Relaxed point defects in Ga4Sb3As (I-42m)

Each is one defect in a periodic cell, named by the atoms that it adds and removes. Nearby atoms may have rearranged, and its site needn't be the most stable one. Unless it was free, the lattice is the bulk crystal's, which may come from another functional.

One interstitial Zn atom (As6Ga24Sb18Zn, charge +2), relaxed in HSE06:
49
Lattice="2.9953 -8.986 -5.9851 2.9953 8.986 -5.9851 8.986 -2.9953 5.9851" pbc="T T T"
Sb 6.004 -2.973 -8.995
Ga 7.415 -4.586 -7.492
Ga 4.556 -1.431 -7.45
Ga 10.568 -1.42 -7.47
Ga 7.416 1.417 -7.453
Ga 4.61 4.584 -7.455
Sb 8.919 -2.948 -6.073
Sb 3.024 -8.954 -5.962
As 6.033 -5.951 -5.966
Sb 3.011 -2.991 -5.978
As 5.981 -0.001 -6.018
As 11.946 -0.035 -5.957
Ga 7.421 -7.434 -4.562
Ga 10.522 -4.39 -4.635
Ga 7.394 -1.404 -4.569
Ga 4.577 1.414 -4.57
Ga 7.428 4.56 -4.575
Ga 4.6 7.421 -4.56
Ga 4.579 -4.56 -4.533
Ga 13.423 -1.405 -4.533
Ga 10.553 1.439 -4.547
Zn 11.149 -6.835 -3.928
Sb 5.997 -8.98 -3
Sb 3.017 -5.984 -2.999
Sb 6.004 -2.977 -3.005
Sb 11.99 -2.98 -2.999
Sb 3.024 0 -3.007
Sb 8.978 -0.001 -3.032
Sb 5.987 3 -3.041
Sb 8.903 -5.957 -2.944
Ga 4.432 -1.573 -1.457
Ga 10.377 -1.576 -1.497
Ga 7.543 1.564 -1.517
Ga 10.526 4.518 -1.527
Ga 7.515 -4.316 -1.355
Ga 1.705 1.527 -1.36
Ga 10.397 -7.6 -1.342
Sb 12.027 -0.057 -0.098
As 9.01 3.037 -0.116
Sb 5.994 -6.005 -0.017
As 3.014 -2.988 -0.008
As 9.02 -2.97 0.024
Sb 6.009 0.015 -0.02
Ga 10.588 1.541 1.346
Ga 10.427 -4.419 1.45
Ga 7.547 -1.573 1.423
Sb 9.013 -6.003 2.977
Sb 5.984 -2.995 2.967
Sb 9.031 -0.101 3.038
